Relaxed structures from a DFT study of the reaction N-H* + B2H6 → N-B2H5* + H2 (first ligand exchange) on β-Si3N4(0001) with 6.0 NH2 and 6.0 NH per nm²

They can include metastable forms and reference structures, such as a clean host or a free molecule. Learned potentials proposed many of the starting structures, and made any amorphous part.

A slab (B2H51N69Si45), relaxed in r2SCAN+rVV10 with the first 60 atoms held:
167
Lattice="13.1581 0 0 -6.5791 11.3953 0 0 0 25" pbc="T T F"
H 10.907 0.976 6
H 6.859 1.361 6
H 1.971 1.461 6
H 4.328 4.775 6
H 0.28 5.159 6
H 8.55 5.26 6
H -2.251 8.573 6
H 6.859 8.958 6
H 1.971 9.058 6
H 4.546 1.866 6.36
H -0.657 2.727 6.36
H 9.269 3.005 6.359
H -2.033 5.664 6.36
H 5.922 6.525 6.36
H 2.689 6.803 6.359
H 4.546 9.463 6.36
H -0.657 10.323 6.36
H -3.89 10.602 6.359
N 8.772 0 7.197
Si 10.487 0.212 7.197
Si 7.731 1.379 7.197
Si 1.52 2.207 7.197
N -0.203 2.392 7.197
N 4.609 2.426 7.197
N 8.752 2.779 7.197
N 2.193 3.798 7.197
Si 3.908 4.011 7.197
Si 1.152 5.177 7.197
Si 8.099 6.006 7.197
N -1.97 6.225 7.197
N 6.376 6.191 7.197
N 2.173 6.577 7.197
N -4.386 7.597 7.197
Si -2.672 7.809 7.197
Si 7.731 8.975 7.197
Si 1.52 9.804 7.197
N -0.203 9.989 7.197
N 4.609 10.023 7.197
N -4.406 10.375 7.197
N 4.386 0 8.649
N 10.985 1.02 8.649
N 1.97 1.372 8.649
N 6.783 1.406 8.649
Si 5.059 1.591 8.649
Si -1.152 2.42 8.649
Si 9.251 3.586 8.649
N -2.193 3.799 8.649
N 4.406 4.818 8.649
N 0.203 5.205 8.649
N 8.549 5.171 8.649
Si -1.52 5.389 8.649
Si 5.427 6.218 8.649
Si 2.672 7.384 8.649
N 4.386 7.597 8.649
N -2.173 8.617 8.649
N 1.97 8.969 8.649
N 6.782 9.003 8.649
Si 5.059 9.188 8.649
Si -1.152 10.017 8.649
Si -3.908 11.183 8.649
N 8.772 0 10.132
Si 10.493 0.2 10.102
Si 7.738 1.39 10.102
Si 1.506 2.208 10.102
N -0.219 2.391 10.095
N 4.618 2.413 10.095
N 8.76 2.792 10.095
N 2.193 3.798 10.131
Si 3.914 3.999 10.101
Si 1.159 5.188 10.102
Si 8.085 6.006 10.102
N -1.962 6.211 10.095
N 6.36 6.19 10.095
N 2.181 6.59 10.094
N -4.386 7.597 10.131
Si -2.665 7.797 10.102
Si 7.739 8.987 10.101
Si 1.506 9.805 10.101
N -0.219 9.988 10.095
N 4.617 10.009 10.095
N -4.398 10.389 10.094
N 4.386 0.001 11.648
N 10.99 1.002 11.557
N 1.952 1.377 11.556
N 6.795 1.42 11.557
Si 5.076 1.587 11.557
Si -1.163 2.408 11.557
Si 9.246 3.601 11.557
N -2.193 3.798 11.649
N 4.41 4.802 11.555
N 0.215 5.218 11.556
N 8.531 5.174 11.557
Si -1.505 5.385 11.556
Si 5.417 6.207 11.556
Si 2.668 7.399 11.555
N -2.168 8.599 11.556
N 1.953 8.972 11.554
N 6.795 9.017 11.555
Si 5.076 9.183 11.556
Si -1.164 10.005 11.556
Si -3.912 11.199 11.555
N 4.386 7.596 11.651
N -0.158 2.42 12.938
N 4.562 2.453 12.939
N 8.754 2.724 12.938
N 6.421 6.217 12.938
N -2.017 6.251 12.938
N 2.173 6.523 12.936
N -0.158 10.017 12.937
N 4.56 10.049 12.937
N -4.404 10.322 12.936
Si 10.477 0.227 13.021
Si 7.724 1.362 13.02
Si 1.537 2.208 13.02
Si 3.895 4.026 13.016
Si 1.143 5.16 13.02
Si 8.117 6.007 13.02
Si -2.682 7.824 13.019
Si 7.725 8.96 13.017
Si 1.537 9.806 13.014
N 2.192 3.799 13.183
N -4.387 7.596 13.182
N 2.193 11.394 13.183
H 4.143 1.82 13.619
H 9.509 2.681 13.623
H -0.498 3.094 13.622
H -2.433 5.618 13.621
H 2.927 6.48 13.621
H 6.084 6.895 13.621
H 4.157 9.418 13.627
H -3.649 10.278 13.62
H -0.496 10.696 13.619
N 10.917 1.124 14.431
N 6.723 1.29 14.427
N 2.099 1.377 14.427
N 4.343 4.926 14.428
N 0.146 5.094 14.429
N 8.676 5.176 14.429
N -2.244 8.726 14.427
N 6.72 8.893 14.419
N 2.081 8.965 14.43
H 5.331 5.103 14.549
H 1.787 0.426 14.561
H 11.897 1.328 14.562
H 6.054 2.034 14.562
H 8.362 4.225 14.562
H -0.525 5.836 14.564
H 1.719 8.028 14.552
H -1.265 8.933 14.563
H 6.06 9.643 14.564
H 10.494 0.787 15.284
H 7.219 1.078 15.282
H 2.034 1.912 15.282
H 3.938 4.562 15.28
H 0.641 4.881 15.284
H 8.604 5.711 15.283
H -2.678 8.408 15.281
H 7.191 8.642 15.276
H 1.967 9.505 15.278
H 4.085 7.515 15.964
H 5.894 6.751 16.497
H 4.595 9.42 16.481
B 4.781 6.891 16.892
B 4.016 8.46 16.878
H 4.16 5.978 17.335
H 2.912 8.537 17.316
H 4.778 7.866 17.774

A slab (B2H51N69Si45), relaxed in r2SCAN+rVV10 with the first 60 atoms held:
167
Lattice="13.1581 0 0 -6.5791 11.3953 0 0 0 25" pbc="T T F"
H 10.907 0.976 6
H 6.859 1.361 6
H 1.971 1.461 6
H 4.328 4.775 6
H 0.28 5.159 6
H 8.55 5.26 6
H -2.251 8.573 6
H 6.859 8.958 6
H 1.971 9.058 6
H 4.546 1.866 6.36
H -0.657 2.727 6.36
H 9.269 3.005 6.359
H -2.033 5.664 6.36
H 5.922 6.525 6.36
H 2.689 6.803 6.359
H 4.546 9.463 6.36
H -0.657 10.323 6.36
H -3.89 10.602 6.359
N 8.772 0 7.197
Si 10.487 0.212 7.197
Si 7.731 1.379 7.197
Si 1.52 2.207 7.197
N -0.203 2.392 7.197
N 4.609 2.426 7.197
N 8.752 2.779 7.197
N 2.193 3.798 7.197
Si 3.908 4.011 7.197
Si 1.152 5.177 7.197
Si 8.099 6.006 7.197
N -1.97 6.225 7.197
N 6.376 6.191 7.197
N 2.173 6.577 7.197
N -4.386 7.597 7.197
Si -2.672 7.809 7.197
Si 7.731 8.975 7.197
Si 1.52 9.804 7.197
N -0.203 9.989 7.197
N 4.609 10.023 7.197
N -4.406 10.375 7.197
N 4.386 0 8.649
N 10.985 1.02 8.649
N 1.97 1.372 8.649
N 6.783 1.406 8.649
Si 5.059 1.591 8.649
Si -1.152 2.42 8.649
Si 9.251 3.586 8.649
N -2.193 3.799 8.649
N 4.406 4.818 8.649
N 0.203 5.205 8.649
N 8.549 5.171 8.649
Si -1.52 5.389 8.649
Si 5.427 6.218 8.649
Si 2.672 7.384 8.649
N 4.386 7.597 8.649
N -2.173 8.617 8.649
N 1.97 8.969 8.649
N 6.782 9.003 8.649
Si 5.059 9.188 8.649
Si -1.152 10.017 8.649
Si -3.908 11.183 8.649
N 8.772 0 10.131
Si 10.493 0.2 10.102
Si 7.738 1.39 10.101
Si 1.506 2.208 10.101
N -0.219 2.391 10.095
N 4.617 2.413 10.094
N 8.759 2.792 10.095
N 2.193 3.799 10.131
Si 3.914 3.999 10.102
Si 1.159 5.189 10.102
Si 8.085 6.006 10.102
N -1.962 6.211 10.094
N 6.36 6.19 10.095
N 2.181 6.591 10.095
N -4.386 7.597 10.131
Si -2.665 7.797 10.101
Si 7.738 8.987 10.102
Si 1.506 9.805 10.102
N -0.219 9.989 10.095
N 4.617 10.01 10.095
N -4.398 10.389 10.095
N 10.99 1.002 11.557
N 1.954 1.377 11.555
N 6.794 1.419 11.555
Si 5.074 1.587 11.555
Si -1.163 2.408 11.556
Si 9.247 3.602 11.556
N -2.193 3.798 11.649
N 4.411 4.801 11.556
N 0.216 5.218 11.556
N 8.531 5.175 11.556
Si -1.504 5.385 11.556
Si 5.416 6.207 11.557
Si 2.667 7.4 11.557
N 4.386 7.597 11.649
N -2.168 8.599 11.555
N 1.953 8.974 11.557
N 6.795 9.017 11.557
Si 5.075 9.184 11.557
Si -1.163 10.005 11.556
Si -3.912 11.198 11.556
N 4.386 0 11.651
N -0.157 2.42 12.938
N 4.562 2.454 12.937
N 8.754 2.725 12.937
N 6.422 6.218 12.938
N -2.017 6.25 12.937
N 2.174 6.524 12.938
N -0.156 10.018 12.937
N 4.561 10.049 12.938
N -4.406 10.323 12.939
Si 10.476 0.227 13.02
Si 7.724 1.363 13.014
Si 1.538 2.21 13.015
Si 3.897 4.027 13.02
Si 1.144 5.162 13.02
Si 8.117 6.008 13.02
Si -2.681 7.823 13.018
Si 7.723 8.96 13.02
Si 1.538 9.805 13.021
N 8.771 0.001 13.184
N 2.193 3.799 13.183
N -4.386 7.598 13.182
H 4.149 1.823 13.621
H 9.511 2.678 13.619
H -0.496 3.099 13.619
H -2.432 5.618 13.62
H 2.929 6.481 13.622
H 6.082 6.895 13.621
H 4.148 9.417 13.623
H -3.651 10.277 13.622
H -0.501 10.682 13.628
N 10.915 1.129 14.428
N 6.723 1.312 14.431
N 2.091 1.373 14.429
N 4.338 4.925 14.429
N 0.144 5.09 14.427
N 8.68 5.177 14.427
N -2.238 8.726 14.419
N 6.723 8.891 14.429
N 2.096 8.976 14.43
H 1.751 0.429 14.551
H 11.894 1.335 14.563
H 6.093 2.094 14.553
H 8.369 4.226 14.563
H 5.316 5.136 14.563
H -0.524 5.836 14.563
H 1.781 8.025 14.563
H -1.258 8.921 14.566
H 6.058 9.638 14.562
H 10.483 0.805 15.283
H 7.248 1.14 15.278
H 1.973 1.908 15.28
H 3.905 4.607 15.284
H 0.638 4.876 15.282
H 8.621 5.713 15.281
H -2.691 8.441 15.276
H 7.223 8.685 15.283
H 2.018 9.512 15.284
H 4.478 0.293 15.968
H -0.71 10.299 16.509
H -3.669 10.516 16.521
B 3.59 0.02 16.902
B -1.249 11.289 16.89
H 5.952 0.815 17.313
H 3.111 1.022 17.327
H -2.145 10.943 17.793

A slab (B2H51N69Si45), relaxed in r2SCAN+rVV10 with the first 60 atoms held:
167
Lattice="13.1581 0 0 -6.5791 11.3953 0 0 0 25" pbc="T T F"
H 10.907 0.976 6
H 6.859 1.361 6
H 1.971 1.461 6
H 4.328 4.775 6
H 0.28 5.159 6
H 8.55 5.26 6
H -2.251 8.573 6
H 6.859 8.958 6
H 1.971 9.058 6
H 4.546 1.866 6.36
H -0.657 2.727 6.36
H 9.269 3.005 6.359
H -2.033 5.664 6.36
H 5.922 6.525 6.36
H 2.689 6.803 6.359
H 4.546 9.463 6.36
H -0.657 10.323 6.36
H -3.89 10.602 6.359
N 8.772 0 7.197
Si 10.487 0.212 7.197
Si 7.731 1.379 7.197
Si 1.52 2.207 7.197
N -0.203 2.392 7.197
N 4.609 2.426 7.197
N 8.752 2.779 7.197
N 2.193 3.798 7.197
Si 3.908 4.011 7.197
Si 1.152 5.177 7.197
Si 8.099 6.006 7.197
N -1.97 6.225 7.197
N 6.376 6.191 7.197
N 2.173 6.577 7.197
N -4.386 7.597 7.197
Si -2.672 7.809 7.197
Si 7.731 8.975 7.197
Si 1.52 9.804 7.197
N -0.203 9.989 7.197
N 4.609 10.023 7.197
N -4.406 10.375 7.197
N 4.386 0 8.649
N 10.985 1.02 8.649
N 1.97 1.372 8.649
N 6.783 1.406 8.649
Si 5.059 1.591 8.649
Si -1.152 2.42 8.649
Si 9.251 3.586 8.649
N -2.193 3.799 8.649
N 4.406 4.818 8.649
N 0.203 5.205 8.649
N 8.549 5.171 8.649
Si -1.52 5.389 8.649
Si 5.427 6.218 8.649
Si 2.672 7.384 8.649
N 4.386 7.597 8.649
N -2.173 8.617 8.649
N 1.97 8.969 8.649
N 6.782 9.003 8.649
Si 5.059 9.188 8.649
Si -1.152 10.017 8.649
Si -3.908 11.183 8.649
N 8.772 0 10.135
Si 10.494 0.2 10.102
Si 7.738 1.391 10.103
Si 1.506 2.208 10.101
N -0.219 2.391 10.094
N 4.618 2.413 10.094
N 8.76 2.792 10.095
N 2.193 3.799 10.132
Si 3.914 3.999 10.102
Si 1.159 5.189 10.102
Si 8.085 6.006 10.102
N -1.962 6.212 10.094
N 6.361 6.19 10.094
N 2.181 6.591 10.094
N -4.386 7.597 10.132
Si -2.665 7.797 10.102
Si 7.738 8.987 10.102
Si 1.506 9.804 10.103
N -0.219 9.988 10.094
N 4.617 10.01 10.095
N -4.399 10.389 10.094
N 4.385 0 11.646
N 10.991 1.001 11.557
N 1.952 1.376 11.555
N 6.796 1.421 11.558
Si 5.075 1.586 11.555
Si -1.164 2.409 11.555
Si 9.247 3.602 11.557
N -2.193 3.799 11.647
N 4.413 4.8 11.556
N 0.216 5.221 11.556
N 8.531 5.174 11.557
Si -1.504 5.386 11.556
Si 5.417 6.207 11.556
Si 2.669 7.4 11.555
N 4.387 7.596 11.647
N -2.168 8.6 11.556
N 1.951 8.973 11.559
N 6.794 9.017 11.557
Si 5.074 9.184 11.557
Si -1.164 10.006 11.555
Si -3.913 11.198 11.555
N -0.154 2.43 12.932
N 4.556 2.45 12.936
N 8.758 2.723 12.939
N 6.422 6.22 12.938
N -2.018 6.251 12.938
N 2.183 6.518 12.936
N -0.159 10.026 12.936
N 4.555 10.046 12.938
N -4.404 10.321 12.937
Si 10.477 0.227 13.022
Si 7.723 1.365 13.023
Si 1.539 2.211 13.017
Si 3.898 4.025 13.018
Si 1.146 5.161 13.018
Si 8.116 6.007 13.02
Si -2.682 7.824 13.019
Si 7.723 8.96 13.02
Si 1.535 9.807 13.021
N 8.771 0.001 13.202
N 2.194 3.799 13.184
N -4.386 7.597 13.184
H 4.132 1.817 13.614
H 9.516 2.677 13.62
H -0.491 3.112 13.611
H -2.436 5.618 13.619
H 2.947 6.46 13.609
H 6.082 6.897 13.619
H 4.146 9.415 13.626
H -3.648 10.277 13.62
H -0.501 10.705 13.614
N 10.945 1.139 14.412
N 6.707 1.308 14.42
N 2.096 1.376 14.425
N 4.341 4.927 14.425
N 0.144 5.095 14.425
N 8.678 5.175 14.427
N -2.24 8.728 14.425
N 6.721 8.892 14.427
N 2.076 8.95 14.424
H 11.927 1.36 14.497
H 6.026 2.048 14.52
H 1.793 7.981 14.483
H 1.783 0.425 14.556
H 8.369 4.223 14.563
H 5.32 5.134 14.557
H -0.526 5.84 14.554
H -1.26 8.935 14.554
H 6.054 9.638 14.563
H 10.566 0.817 15.289
H 7.182 1.132 15.293
H 2.03 1.91 15.28
H 3.911 4.606 15.281
H 0.639 4.89 15.282
H 8.617 5.709 15.283
H -2.667 8.405 15.282
H 7.213 8.675 15.282
H 1.896 9.425 15.297
H 2.325 11.292 16.536
H 9.288 1.786 17.188
H 4.136 10.64 17.21
B 8.701 0.793 17.476
B 2.98 10.658 17.486
H 7.543 0.806 17.746
H 2.386 9.668 17.767
H 9.354 0.163 18.424

A slab (B2H51N69Si45), relaxed in r2SCAN+rVV10 with the first 60 atoms held:
167
Lattice="13.1581 0 0 -6.5791 11.3953 0 0 0 25" pbc="T T F"
H 10.907 0.976 6
H 6.859 1.361 6
H 1.971 1.461 6
H 4.328 4.775 6
H 0.28 5.159 6
H 8.55 5.26 6
H -2.251 8.573 6
H 6.859 8.958 6
H 1.971 9.058 6
H 4.546 1.866 6.36
H -0.657 2.727 6.36
H 9.268 3.005 6.359
H -2.033 5.664 6.36
H 5.922 6.525 6.36
H 2.69 6.803 6.359
H 4.546 9.463 6.36
H -0.657 10.323 6.36
H -3.89 10.602 6.359
N 8.772 0 7.197
Si 10.487 0.212 7.197
Si 7.731 1.378 7.197
Si 1.52 2.207 7.197
N -0.203 2.392 7.197
N 4.609 2.426 7.197
N 8.752 2.779 7.197
N 2.193 3.798 7.197
Si 3.908 4.011 7.197
Si 1.152 5.177 7.197
Si 8.099 6.006 7.197
N -1.97 6.225 7.197
N 6.376 6.19 7.197
N 2.173 6.577 7.197
N -4.386 7.597 7.197
Si -2.672 7.809 7.197
Si 7.731 8.975 7.197
Si 1.52 9.804 7.197
N -0.203 9.989 7.197
N 4.609 10.023 7.197
N -4.406 10.375 7.197
N 4.386 0 8.649
N 10.985 1.02 8.649
N 1.97 1.372 8.649
N 6.782 1.406 8.649
Si 5.059 1.591 8.649
Si -1.152 2.42 8.649
Si 9.251 3.586 8.649
N -2.193 3.798 8.649
N 4.406 4.818 8.649
N 0.203 5.205 8.649
N 8.549 5.171 8.649
Si -1.52 5.39 8.649
Si 5.427 6.218 8.649
Si 2.672 7.384 8.649
N 4.386 7.597 8.649
N -2.173 8.617 8.649
N 1.97 8.969 8.649
N 6.782 9.003 8.649
Si 5.059 9.188 8.649
Si -1.152 10.017 8.649
Si -3.908 11.183 8.649
N 8.772 0 10.131
Si 10.493 0.201 10.102
Si 7.738 1.391 10.102
Si 1.506 2.208 10.102
N -0.219 2.392 10.095
N 4.617 2.413 10.095
N 8.76 2.793 10.095
N 2.193 3.798 10.131
Si 3.914 3.998 10.102
Si 1.158 5.188 10.102
Si 8.085 6.007 10.102
N -1.962 6.211 10.095
N 6.36 6.191 10.095
N 2.181 6.59 10.095
N -4.386 7.597 10.132
Si -2.665 7.797 10.102
Si 7.738 8.987 10.101
Si 1.506 9.805 10.101
N -0.219 9.988 10.095
N 4.616 10.01 10.095
N -4.399 10.389 10.095
N 4.386 0 11.649
N 10.99 1.003 11.557
N 1.952 1.377 11.556
N 6.795 1.419 11.557
Si 5.075 1.587 11.556
Si -1.163 2.409 11.557
Si 9.246 3.602 11.557
N -2.193 3.799 11.649
N 4.411 4.801 11.555
N 0.215 5.218 11.557
N 8.531 5.175 11.557
Si -1.505 5.386 11.557
Si 5.415 6.206 11.557
Si 2.667 7.399 11.556
N -2.168 8.599 11.557
N 1.954 8.973 11.555
N 6.793 9.016 11.555
Si 5.074 9.184 11.556
Si -1.163 10.005 11.557
Si -3.912 11.199 11.556
N 4.386 7.597 11.651
N -0.157 2.42 12.939
N 4.563 2.452 12.937
N 8.753 2.726 12.938
N 6.423 6.219 12.937
N -2.018 6.251 12.939
N 2.172 6.525 12.939
N -0.156 10.016 12.939
N 4.562 10.05 12.937
N -4.405 10.321 12.937
Si 10.477 0.229 13.02
Si 7.723 1.363 13.02
Si 1.538 2.21 13.02
Si 3.897 4.025 13.018
Si 1.143 5.161 13.02
Si 8.117 6.007 13.021
Si -2.682 7.824 13.02
Si 7.724 8.959 13.014
Si 1.538 9.807 13.016
N 8.772 0 13.183
N 2.193 3.8 13.183
N -4.387 7.597 13.183
H 4.148 1.82 13.621
H 9.507 2.685 13.623
H -0.497 3.097 13.622
H -2.431 5.619 13.623
H 2.927 6.48 13.622
H 6.077 6.883 13.628
H 4.148 9.419 13.621
H -3.648 10.275 13.619
H -0.495 10.695 13.62
N 10.917 1.126 14.429
N 6.723 1.291 14.428
N 2.101 1.378 14.427
N 4.34 4.93 14.42
N 0.144 5.092 14.429
N 8.674 5.178 14.431
N -2.245 8.726 14.428
N 6.723 8.907 14.431
N 2.096 8.97 14.428
H 1.791 0.427 14.563
H 11.896 1.336 14.563
H 6.056 2.037 14.565
H 8.357 4.229 14.566
H 5.319 5.124 14.567
H -0.522 5.839 14.564
H 1.755 8.027 14.554
H -1.265 8.932 14.564
H 6.091 9.687 14.552
H 10.485 0.806 15.285
H 7.217 1.075 15.282
H 2.043 1.914 15.282
H 3.886 4.645 15.276
H 0.643 4.885 15.283
H 8.596 5.716 15.284
H -2.676 8.401 15.282
H 7.25 8.739 15.278
H 1.99 9.505 15.28
H 4.497 7.889 15.971
H 5.858 6.481 16.533
H 2.905 6.755 16.537
B 5.339 7.486 16.9
B 3.601 7.647 16.904
H 5.978 8.401 17.311
H 3.142 8.666 17.313
H 4.434 7.175 17.805

A slab (B2H49N69Si45), relaxed in r2SCAN+rVV10 with the first 60 atoms held:
165
Lattice="13.1581 0 0 -6.5791 11.3953 0 0 0 25" pbc="T T F"
H 10.907 0.976 6
H 6.859 1.361 6
H 1.971 1.461 6
H 4.328 4.775 6
H 0.28 5.159 6
H 8.55 5.26 6
H -2.251 8.573 6
H 6.859 8.958 6
H 1.971 9.058 6
H 4.546 1.866 6.36
H -0.657 2.727 6.36
H 9.269 3.005 6.359
H -2.033 5.664 6.36
H 5.922 6.525 6.36
H 2.689 6.803 6.359
H 4.546 9.463 6.36
H -0.657 10.323 6.36
H -3.89 10.602 6.359
N 8.772 0 7.197
Si 10.487 0.212 7.197
Si 7.731 1.379 7.197
Si 1.52 2.207 7.197
N -0.203 2.392 7.197
N 4.609 2.426 7.197
N 8.752 2.779 7.197
N 2.193 3.798 7.197
Si 3.908 4.011 7.197
Si 1.152 5.177 7.197
Si 8.099 6.006 7.197
N -1.97 6.225 7.197
N 6.376 6.191 7.197
N 2.173 6.577 7.197
N -4.386 7.597 7.197
Si -2.672 7.809 7.197
Si 7.731 8.975 7.197
Si 1.52 9.804 7.197
N -0.203 9.989 7.197
N 4.609 10.023 7.197
N -4.406 10.375 7.197
N 4.386 0 8.649
N 10.985 1.02 8.649
N 1.97 1.372 8.649
N 6.783 1.406 8.649
Si 5.059 1.591 8.649
Si -1.152 2.42 8.649
Si 9.251 3.586 8.649
N -2.193 3.799 8.649
N 4.406 4.818 8.649
N 0.203 5.205 8.649
N 8.549 5.171 8.649
Si -1.52 5.389 8.649
Si 5.427 6.218 8.649
Si 2.672 7.384 8.649
N 4.386 7.597 8.649
N -2.173 8.617 8.649
N 1.97 8.969 8.649
N 6.782 9.003 8.649
Si 5.059 9.188 8.649
Si -1.152 10.017 8.649
Si -3.908 11.183 8.649
Si 10.491 0.203 10.103
Si 7.738 1.391 10.104
Si 1.504 2.208 10.102
N -0.221 2.392 10.095
N 4.619 2.413 10.094
N 8.761 2.792 10.094
N 2.192 3.799 10.13
Si 3.914 3.998 10.101
Si 1.158 5.188 10.102
Si 8.086 6.006 10.102
N -1.96 6.212 10.095
N 6.361 6.189 10.093
N 2.181 6.592 10.095
N -4.385 7.596 10.127
Si -2.665 7.797 10.102
Si 7.74 8.986 10.101
Si 1.505 9.804 10.101
N -0.219 9.986 10.096
N 4.614 10.01 10.095
N -4.4 10.39 10.094
N 2.192 11.393 10.133
N 4.382 0.002 11.644
N 10.981 1.006 11.558
N 1.95 1.379 11.555
N 6.797 1.419 11.558
Si 5.078 1.586 11.556
Si -1.166 2.409 11.558
Si 9.247 3.602 11.557
N -2.192 3.802 11.649
N 4.409 4.801 11.554
N 0.218 5.227 11.559
N 8.531 5.175 11.555
Si -1.505 5.39 11.559
Si 5.42 6.202 11.555
Si 2.677 7.397 11.551
N 4.391 7.596 11.647
N -2.173 8.601 11.555
N 1.95 8.97 11.566
N 6.797 9.012 11.554
Si 5.081 9.184 11.551
Si -1.172 10.007 11.552
Si -3.915 11.201 11.555
N -0.156 2.426 12.936
N 4.567 2.452 12.935
N 8.753 2.725 12.936
N 6.422 6.215 12.937
N -2.014 6.26 12.938
N 2.201 6.516 12.946
N -0.168 10.025 12.933
N 4.565 10.06 12.922
N -4.411 10.328 12.936
Si 10.478 0.235 13.03
Si 7.716 1.372 13.032
Si 1.538 2.209 13.021
Si 3.902 4.019 13.018
Si 1.145 5.157 13.021
Si 8.118 6.006 13.021
Si -2.685 7.83 13.024
Si 7.723 8.963 13.019
Si 1.518 9.839 13.002
N 8.77 0.002 13.195
N 2.196 3.8 13.178
N 8.767 7.597 13.177
H 4.17 1.82 13.63
H 9.501 2.69 13.629
H -0.499 3.095 13.624
H -2.415 5.627 13.63
H 2.998 6.388 13.577
H 6.072 6.883 13.623
H -3.657 10.284 13.622
H -0.523 10.678 13.631
H 4.4 9.454 13.715
H 1.773 7.866 14.119
N 10.918 1.139 14.428
N 6.722 1.304 14.43
N 2.1 1.383 14.428
N 4.331 4.933 14.417
N 0.15 5.108 14.429
N 8.679 5.178 14.427
N -2.27 8.738 14.43
N 1.856 8.843 14.436
N 6.731 8.899 14.434
H 1.793 0.432 14.57
H 11.895 1.355 14.556
H 6.072 2.051 14.616
H 8.366 4.231 14.579
H 5.304 5.147 14.574
H -0.5 5.87 14.562
H -1.298 8.923 14.628
H 6.159 9.697 14.667
H 10.495 0.805 15.283
H 7.152 0.942 15.269
H 2.053 1.919 15.282
H 3.86 4.675 15.272
H 0.657 4.92 15.283
H 8.659 5.718 15.28
H -2.75 8.447 15.269
H 7.204 8.553 15.258
B 2.921 8.971 15.545
H 3.527 10.004 15.577
B 1.061 9.079 15.749
H 3.51 7.955 15.786
H 0.581 10.171 15.867
H 0.432 8.131 16.126
H 2.093 9.096 16.597

A slab (B2H49N69Si45), relaxed in r2SCAN+rVV10 with the first 60 atoms held:
165
Lattice="13.1581 0 0 -6.5791 11.3953 0 0 0 25" pbc="T T F"
H 10.907 0.976 6
H 6.859 1.361 6
H 1.971 1.461 6
H 4.328 4.775 6
H 0.28 5.159 6
H 8.55 5.26 6
H -2.251 8.573 6
H 6.859 8.958 6
H 1.971 9.058 6
H 4.546 1.866 6.36
H -0.657 2.727 6.36
H 9.268 3.005 6.359
H -2.033 5.664 6.36
H 5.922 6.525 6.36
H 2.69 6.803 6.359
H 4.546 9.463 6.36
H -0.657 10.323 6.36
H -3.89 10.602 6.359
N 8.772 0 7.197
Si 10.487 0.212 7.197
Si 7.731 1.378 7.197
Si 1.52 2.207 7.197
N -0.203 2.392 7.197
N 4.609 2.426 7.197
N 8.752 2.779 7.197
N 2.193 3.798 7.197
Si 3.908 4.011 7.197
Si 1.152 5.177 7.197
Si 8.099 6.006 7.197
N -1.97 6.225 7.197
N 6.376 6.19 7.197
N 2.173 6.577 7.197
N -4.386 7.597 7.197
Si -2.672 7.809 7.197
Si 7.731 8.975 7.197
Si 1.52 9.804 7.197
N -0.203 9.989 7.197
N 4.609 10.023 7.197
N -4.406 10.375 7.197
N 4.386 0 8.649
N 10.985 1.02 8.649
N 1.97 1.372 8.649
N 6.782 1.406 8.649
Si 5.059 1.591 8.649
Si -1.152 2.42 8.649
Si 9.251 3.586 8.649
N -2.193 3.798 8.649
N 4.406 4.818 8.649
N 0.203 5.205 8.649
N 8.549 5.171 8.649
Si -1.52 5.39 8.649
Si 5.427 6.218 8.649
Si 2.672 7.384 8.649
N 4.386 7.597 8.649
N -2.173 8.617 8.649
N 1.97 8.969 8.649
N 6.782 9.003 8.649
Si 5.059 9.188 8.649
Si -1.152 10.017 8.649
Si -3.908 11.183 8.649
Si 10.491 0.203 10.103
Si 7.738 1.391 10.104
Si 1.504 2.208 10.102
N -0.221 2.392 10.096
N 4.618 2.413 10.095
N 8.761 2.792 10.095
N 2.192 3.799 10.13
Si 3.914 3.997 10.101
Si 1.158 5.188 10.102
Si 8.086 6.006 10.102
N -1.961 6.212 10.095
N 6.361 6.189 10.094
N 2.181 6.592 10.095
N -4.386 7.596 10.127
Si -2.666 7.797 10.102
Si 7.74 8.986 10.101
Si 1.505 9.804 10.102
N -0.219 9.986 10.096
N 4.614 10.01 10.095
N -4.4 10.39 10.094
N 2.191 11.393 10.134
N 4.382 0.002 11.644
N 10.981 1.007 11.558
N 1.951 1.379 11.556
N 6.797 1.419 11.558
Si 5.078 1.586 11.557
Si -1.166 2.41 11.558
Si 9.247 3.602 11.557
N -2.192 3.802 11.65
N 4.408 4.802 11.555
N 0.218 5.227 11.559
N 8.531 5.175 11.556
Si -1.505 5.39 11.559
Si 5.42 6.202 11.555
Si 2.677 7.397 11.551
N 4.391 7.596 11.647
N -2.174 8.601 11.556
N 1.95 8.97 11.567
N 6.797 9.011 11.554
Si 5.08 9.184 11.551
Si -1.173 10.007 11.553
Si -3.916 11.202 11.555
N -0.156 2.425 12.936
N 4.567 2.453 12.935
N 8.752 2.726 12.936
N 6.422 6.214 12.938
N -2.014 6.26 12.939
N 2.199 6.517 12.946
N -0.168 10.023 12.934
N 4.566 10.061 12.921
N -4.412 10.328 12.937
Si 10.477 0.236 13.03
Si 7.716 1.372 13.032
Si 1.538 2.209 13.021
Si 3.901 4.019 13.019
Si 1.144 5.157 13.021
Si 8.118 6.006 13.021
Si -2.685 7.83 13.024
Si 7.723 8.962 13.02
Si 1.519 9.839 13.002
N 8.77 0.002 13.196
N 2.195 3.8 13.179
N 8.767 7.597 13.178
H 4.172 1.821 13.631
H 9.498 2.693 13.63
H -0.501 3.093 13.625
H -2.413 5.628 13.631
H 2.995 6.392 13.579
H 6.071 6.88 13.624
H -3.659 10.286 13.623
H -0.525 10.674 13.633
H 4.404 9.456 13.716
H 1.761 7.868 14.127
N 10.917 1.139 14.429
N 6.723 1.305 14.431
N 2.1 1.383 14.428
N 4.331 4.932 14.418
N 0.15 5.108 14.43
N 8.679 5.179 14.428
N -2.271 8.738 14.431
N 1.854 8.845 14.44
N 6.731 8.899 14.435
H 1.792 0.433 14.573
H 11.895 1.352 14.561
H 6.074 2.052 14.619
H 8.364 4.233 14.584
H 5.304 5.144 14.577
H -0.498 5.87 14.567
H -1.299 8.917 14.636
H 6.162 9.698 14.671
H 10.491 0.805 15.282
H 7.149 0.936 15.268
H 2.056 1.921 15.282
H 3.857 4.676 15.272
H 0.656 4.913 15.283
H 8.663 5.721 15.28
H -2.758 8.45 15.268
H 7.202 8.548 15.257
B 2.924 8.966 15.544
H 3.543 9.992 15.571
H 3.501 7.943 15.789
B 1.067 9.098 15.753
H 0.602 10.196 15.867
H 0.425 8.16 16.138
H 2.101 9.106 16.598
